Relaxed structures: AlAs0.8125Sb0.1875/Al0.9375Ga0.0625P on GaAs(001)

Each layer is strained to the substrate's lattice, and an alloy is one quasirandom cell.

A superlattice of the two layers (Al47As20GaP24Sb4), relaxed in r2SCAN:
96
Lattice="7.9917 0 0 0 7.9917 0 0 0 33.3784" pbc="T T T"
Al 0 0.025 0.766
Al 3.996 0.002 0.791
Al 0 3.971 0.766
Al 3.996 3.994 0.791
As 1.986 0.026 2.2
As 6.005 0.026 2.199
As 1.986 3.97 2.2
As 6.005 3.97 2.199
Al 1.911 5.994 3.572
Al 6.08 5.994 3.571
Al 2.004 1.998 3.669
Al 5.987 1.998 3.669
As 0 1.998 5.078
As 3.996 1.998 5.128
As 0 5.994 5.076
Sb 3.996 5.994 5.122
Al 0 0.004 6.501
Al 0 3.992 6.501
Al 3.996 0.094 6.661
Al 3.996 3.902 6.661
As 1.939 0.014 8.003
As 6.052 0.014 8.003
As 1.939 3.981 8.003
As 6.052 3.981 8.003
Al 1.882 1.998 9.438
Al 6.11 1.998 9.438
Al 1.897 5.994 9.421
Al 6.095 5.994 9.421
As 0 1.998 10.967
Sb 3.996 1.998 10.967
As 0 5.994 10.966
Sb 3.996 5.994 10.967
Al 0 0.015 12.398
Al 0 3.98 12.398
Al 3.996 0 12.62
Al 3.996 3.996 12.62
As 1.929 0.021 13.929
As 6.063 0.021 13.929
As 1.929 3.975 13.929
As 6.063 3.975 13.929
Al 1.868 5.994 15.311
Al 6.124 5.994 15.311
Al 1.965 1.998 15.398
Al 6.027 1.998 15.398
As 3.996 1.998 16.801
Sb 3.996 5.994 16.797
As 0 1.998 16.858
As 0 5.994 16.869
Al 0 0.009 18.285
Al 3.996 0.094 18.335
Al 3.996 3.902 18.335
Al 0 3.987 18.285
P 1.986 0.02 19.634
P 6.006 0.02 19.634
P 1.986 3.976 19.634
P 6.006 3.976 19.634
Al 2.001 5.994 20.937
Al 5.991 5.994 20.937
Al 1.98 1.998 20.976
Al 6.012 1.998 20.975
P 3.997 1.998 22.274
P 7.99 1.998 22.306
P 0 5.994 22.259
P 3.996 5.994 22.262
Al 0 4.007 23.599
Al 3.996 4 23.59
Al 0 7.981 23.599
Al 3.996 7.988 23.59
P 2 4 24.914
P 5.992 3.999 24.911
P 2 7.988 24.914
P 5.992 7.988 24.911
Al 1.998 1.998 26.232
Al 5.994 1.998 26.233
Al 1.999 5.994 26.235
Ga 5.992 5.994 26.239
P 0 1.998 27.555
P 3.996 1.998 27.553
P 0.001 5.994 27.56
P 3.994 5.994 27.558
Al 7.99 0 28.876
Al 3.997 3.998 28.872
Al 7.99 3.996 28.876
Al 3.997 7.99 28.872
P 2.001 4.001 30.193
P 5.991 4 30.195
P 2.001 7.987 30.193
P 5.991 7.988 30.195
Al 2.007 1.998 31.503
Al 5.985 1.998 31.505
Al 1.999 5.994 31.521
Al 5.993 5.994 31.522
P 0 1.998 32.803
P 3.995 1.998 32.839
P 0 5.994 32.849
P 3.996 5.994 32.849
